Relaxed structures: I4/m Nb5Te4(110) on Fm-3m Al(111)

3 cells of Nb5Te4(110) on 12 of Al(111), with [1-11] along [2-31]; the film is strained by +4.3% and −2.4% in the plane and −0.4% along its normal. The learned potential PET-MAD placed the film on the substrate, for up to three pairs of terminations. DFT then relaxed up to 6 Å on each side of the interface, with the rest of the substrate held and the rest of the film rigid, and the same atoms of each slab alone.

The interface (72 Al, 30 Nb and 24 Te atoms), relaxed in r2SCAN+rVV10:
126
Lattice="-1.4063 7.3076 0 -11.2508 0 0 0 0 40.32" pbc="T T F"
Al -9.846 0.803 7.087
Al -7.034 0.803 7.087
Al -4.221 0.803 7.087
Al -1.408 0.803 7.087
Al -11.253 3.239 7.087
Al -8.44 3.239 7.087
Al -5.627 3.239 7.087
Al -2.814 3.239 7.087
Al -9.846 5.675 7.087
Al -7.034 5.675 7.087
Al -4.221 5.675 7.087
Al -1.408 5.675 7.087
Al -11.249 1.62 9.406
Al -8.437 1.62 9.406
Al -5.624 1.62 9.406
Al -2.811 1.62 9.406
Al -9.843 4.056 9.406
Al -7.03 4.056 9.406
Al -4.217 4.056 9.406
Al -1.405 4.056 9.406
Al -11.249 6.492 9.406
Al -8.437 6.492 9.406
Al -5.624 6.492 9.406
Al -2.811 6.492 9.406
Al -8.438 0 11.702
Al -5.625 0 11.702
Al -2.813 0 11.702
Al 0 0 11.702
Al -9.844 2.436 11.702
Al -7.032 2.436 11.702
Al -4.219 2.436 11.702
Al -1.406 2.436 11.702
Al -11.251 4.872 11.702
Al -8.438 4.872 11.702
Al -5.625 4.872 11.702
Al -2.813 4.872 11.702
Al -9.844 0.812 13.999
Al -7.032 0.812 13.999
Al -4.219 0.812 13.999
Al -1.406 0.812 13.999
Al -11.251 3.248 13.999
Al -8.438 3.248 13.999
Al -5.625 3.248 13.999
Al -2.813 3.248 13.999
Al -9.844 5.684 13.999
Al -7.032 5.684 13.999
Al -4.219 5.684 13.999
Al -1.406 5.684 13.999
Al -11.249 1.607 16.328
Al -2.817 1.603 16.337
Al -9.842 4.064 16.292
Al -7.036 4.069 16.294
Al -4.223 4.065 16.295
Al -1.409 4.053 16.298
Al -11.258 6.519 16.319
Al -2.813 6.502 16.331
Al -8.429 1.611 16.358
Al -5.63 1.61 16.404
Al -8.435 6.534 16.366
Al -5.629 6.523 16.364
Al -11.223 4.877 18.499
Al -2.782 4.859 18.537
Al -9.911 2.349 18.605
Al -1.359 2.301 18.639
Al -7.082 2.437 18.605
Al -4.132 2.418 18.582
Al -8.428 4.919 18.558
Al -5.639 4.901 18.562
Al -12.626 7.239 18.729
Al -4.243 7.267 18.746
Al -8.395 0.003 18.809
Al -5.615 0.098 18.975
Te -9.129 3.522 21.098
Te -5.444 3.516 21.061
Te -1.713 3.547 21.138
Nb -7.299 1.322 21.231
Nb -3.741 1.297 21.19
Nb -11.095 1.409 21.207
Te -10.719 6.663 21.861
Te -3.217 6.679 21.867
Te -6.965 6.586 21.973
Nb -7.255 4.022 23.141
Nb -11.003 4.091 23.093
Nb -3.602 4.057 23.122
Nb -9.221 1.842 23.543
Nb -1.737 1.842 23.533
Nb -5.467 1.827 23.552
Nb -12.558 6.974 24.048
Nb -8.862 6.927 24.067
Nb -5.038 6.936 24.065
Te -9.148 4.385 25.213
Te -5.395 4.398 25.248
Te -1.639 4.394 25.172
Nb -11.084 2.339 25.739
Nb -7.334 2.339 25.739
Nb -3.583 2.339 25.739
Te -9.27 0.207 26.07
Te -5.519 0.207 26.07
Te -1.769 0.207 26.07
Te -11.053 3.45 28.29
Te -7.302 3.45 28.29
Te -3.552 3.45 28.29
Nb -9.239 1.319 28.621
Nb -5.489 1.319 28.621
Nb -1.739 1.319 28.621
Te -8.822 6.547 29.11
Te -5.072 6.547 29.11
Te -1.322 6.547 29.11
Nb -9.172 4.001 30.347
Nb -5.422 4.001 30.347
Nb -1.672 4.001 30.347
Nb -11.1 1.742 30.726
Nb -7.35 1.742 30.726
Nb -3.6 1.742 30.726
Nb -10.695 6.84 31.248
Nb -6.945 6.84 31.248
Nb -3.195 6.84 31.248
Te -11.043 4.319 32.531
Te -7.293 4.319 32.531
Te -3.543 4.319 32.531
Nb -9.217 2.213 32.65
Nb -5.467 2.213 32.65
Nb -1.717 2.213 32.65
Te -11.137 0.192 33.361
Te -7.386 0.192 33.361
Te -3.636 0.192 33.361

The strained slab of I4/m Nb5Te4(110) alone (30 Nb and 24 Te atoms), relaxed in r2SCAN+rVV10:
54
Lattice="-1.4063 7.3076 0 -11.2508 0 0 0 0 25.6" pbc="T T F"
Te -5.447 3.549 6.089
Te -9.182 3.288 6.428
Te -1.757 3.323 6.441
Nb -7.104 1.47 7.116
Nb -3.91 1.461 7.127
Nb -11.139 1.398 7.288
Te -6.967 6.516 7.461
Te -10.643 6.606 7.484
Te -3.294 6.649 7.474
Nb -7.084 3.871 8.463
Nb -3.79 3.89 8.462
Nb -11.066 3.736 8.567
Nb -9.061 1.813 9.127
Nb -1.93 1.826 9.141
Nb -5.478 1.773 9.27
Nb -5.138 6.918 9.646
Nb -12.563 7.124 9.578
Nb -8.753 6.97 9.653
Te -9.127 4.313 10.616
Te -1.702 4.345 10.62
Te -5.428 4.34 10.755
Nb -11.092 2.334 11.36
Nb -7.342 2.334 11.36
Nb -3.591 2.334 11.36
Te -9.277 0.202 11.691
Te -5.527 0.202 11.691
Te -1.777 0.202 11.691
Te -11.06 3.445 13.912
Te -7.31 3.445 13.912
Te -3.56 3.445 13.912
Nb -9.247 1.313 14.243
Nb -5.497 1.313 14.243
Nb -1.746 1.313 14.243
Te -8.83 6.541 14.732
Te -5.08 6.541 14.732
Te -1.33 6.541 14.732
Nb -9.18 3.996 15.968
Nb -5.43 3.996 15.968
Nb -1.68 3.996 15.968
Nb -11.108 1.737 16.347
Nb -7.358 1.737 16.347
Nb -3.608 1.737 16.347
Nb -10.703 6.835 16.869
Nb -6.953 6.835 16.869
Nb -3.203 6.835 16.869
Te -11.051 4.314 18.153
Te -7.301 4.314 18.153
Te -3.55 4.314 18.153
Nb -9.225 2.207 18.272
Nb -5.475 2.207 18.272
Nb -1.724 2.207 18.272
Te -11.144 0.187 18.982
Te -7.394 0.187 18.982
Te -3.644 0.187 18.982
